Relaxed point defects in W8Cr (I4/mmm)

Each is one defect in a periodic cell, named by the atoms that it adds and removes. Nearby atoms may have rearranged, and its site needn't be the most stable one. Unless it was free, the lattice is the bulk crystal's, which may come from another functional.

V in place of one W atom (Cr6VW47), relaxed in r2SCAN:
54
Lattice="0 -9.4136 0 9.4136 0 0 0 0 9.4291" pbc="T T T"
W 0.002 -6.296 0
W 3.165 -6.257 0
W 6.244 -6.249 0
W 3.165 -3.156 0
W 6.244 -3.164 0
W 0.002 -3.118 0
Cr 0.009 0 0
V 3.121 0 0
W 6.284 0 0
W 1.55 -7.886 1.559
W 7.873 -7.874 1.571
W 4.697 -7.838 1.562
W 1.588 -4.707 1.57
Cr 4.706 -4.707 1.571
W 7.828 -4.707 1.571
W 4.697 -1.576 1.562
W 1.55 -1.528 1.559
W 7.873 -1.54 1.571
W 0.004 -6.296 3.14
W 3.167 -6.249 3.141
W 6.245 -6.25 3.14
W 3.167 -3.164 3.141
W 6.245 -3.164 3.14
W 0.004 -3.118 3.14
Cr 0.001 0 3.14
W 3.121 0 3.133
W 6.29 0 3.141
W 1.542 -7.875 4.715
W 7.873 -7.873 4.715
W 4.705 -7.828 4.715
W 1.586 -4.707 4.715
Cr 4.706 -4.707 4.715
W 7.827 -4.707 4.715
W 4.705 -1.585 4.715
W 1.542 -1.539 4.715
W 7.873 -1.54 4.715
W 0.004 -6.296 6.289
W 3.167 -6.249 6.288
W 6.245 -6.25 6.289
W 3.167 -3.164 6.288
W 6.245 -3.164 6.289
W 0.004 -3.118 6.289
Cr 0.001 0 6.289
W 3.121 0 6.296
W 6.29 0 6.288
W 1.55 -7.886 7.87
W 7.873 -7.874 7.858
W 4.697 -7.838 7.867
W 1.588 -4.707 7.859
Cr 4.706 -4.707 7.858
W 7.828 -4.707 7.859
W 4.697 -1.576 7.867
W 1.55 -1.528 7.87
W 7.873 -1.54 7.858

V in place of one Cr atom (Cr5VW48), relaxed in r2SCAN:
54
Lattice="0 -9.4136 0 9.4136 0 0 0 0 9.4291" pbc="T T T"
W 0 -6.291 0
W 3.168 -6.245 0
W 6.245 -6.245 0
W 3.168 -3.168 0
W 6.245 -3.168 0
W 0 -3.122 0
V 0 0 0
W 3.122 0 0
W 6.291 0 0
W 1.548 -7.866 1.578
W 7.866 -7.866 1.578
W 4.707 -7.827 1.571
W 1.586 -4.707 1.571
Cr 4.707 -4.707 1.571
W 7.827 -4.707 1.571
W 4.707 -1.586 1.571
W 1.548 -1.548 1.578
W 7.866 -1.548 1.578
W 0 -6.291 3.145
W 3.165 -6.248 3.142
W 6.248 -6.248 3.142
W 3.165 -3.165 3.142
W 6.248 -3.165 3.142
W 0 -3.122 3.145
Cr 0 0 3.147
W 3.122 0 3.145
W 6.291 0 3.145
W 1.54 -7.874 4.715
W 7.874 -7.874 4.715
W 4.707 -7.828 4.715
W 1.586 -4.707 4.715
Cr 4.707 -4.707 4.715
W 7.828 -4.707 4.715
W 4.707 -1.586 4.715
W 1.54 -1.54 4.715
W 7.874 -1.54 4.715
W 0 -6.291 6.284
W 3.165 -6.248 6.287
W 6.248 -6.248 6.287
W 3.165 -3.165 6.287
W 6.248 -3.165 6.287
W 0 -3.122 6.284
Cr 0 0 6.282
W 3.122 0 6.284
W 6.291 0 6.284
W 1.548 -7.866 7.851
W 7.866 -7.866 7.851
W 4.707 -7.827 7.858
W 1.586 -4.707 7.858
Cr 4.707 -4.707 7.858
W 7.827 -4.707 7.858
W 4.707 -1.586 7.858
W 1.548 -1.548 7.851
W 7.866 -1.548 7.851
